Relaxed point defects in MgN2Ga2 (P3m1)

Each is one defect in a periodic cell, named by the atoms that it adds and removes. Nearby atoms may have rearranged, and its site needn't be the most stable one. Unless it was free, the lattice is the bulk crystal's, which may come from another functional.

One interstitial H atom (Ga18HMg9N18), relaxed in r2SCAN with the lattice free:
46
Lattice="4.7404 2.7369 -7.4737 0 5.4737 7.4737 0 0 22.4211" pbc="T T T"
Mg 3.175 3.645 -0.042
Mg 4.694 6.403 0.088
N 3.193 3.656 1.976
Ga 1.582 2.725 2.329
Ga 3.155 5.464 2.732
Ga 4.738 8.205 2.732
H 1.582 2.725 4.048
Ga 3.186 5.454 5.248
Ga 1.582 2.725 5.598
N 3.171 7.282 6.336
N 0.018 1.822 6.397
N 3.147 1.822 6.397
N 1.582 4.532 6.397
Mg 1.582 6.36 7.432
Mg 4.739 6.377 7.492
Mg 3.211 3.666 7.562
N 1.582 6.339 9.449
N 4.739 6.377 9.506
N 0.001 3.638 9.556
N 3.163 3.638 9.556
Ga 1.582 2.725 10.232
Ga 3.168 5.468 10.206
Ga 0.007 0.013 12.721
Ga 1.582 2.725 12.747
Ga 0.021 5.446 12.721
Ga 3.143 5.446 12.721
N 4.734 4.545 13.81
N 0.001 1.813 13.85
N 1.582 4.551 13.85
Mg 4.73 6.382 14.906
Mg 3.166 3.64 14.966
Mg 1.582 6.319 15.036
N 4.712 6.392 16.923
N 3.166 3.64 16.979
N 1.582 6.374 17.03
Ga 1.582 2.725 17.662
Ga 0 5.455 17.679
Ga 3.165 5.455 17.679
Ga 1.582 2.725 20.172
Ga 3.158 5.487 20.195
Ga 4.719 8.191 20.195
N 1.582 4.56 21.284
N 3.163 7.286 21.324
Mg 1.582 6.37 22.44
N 1.582 6.37 24.453
Ga 0.01 5.464 25.153
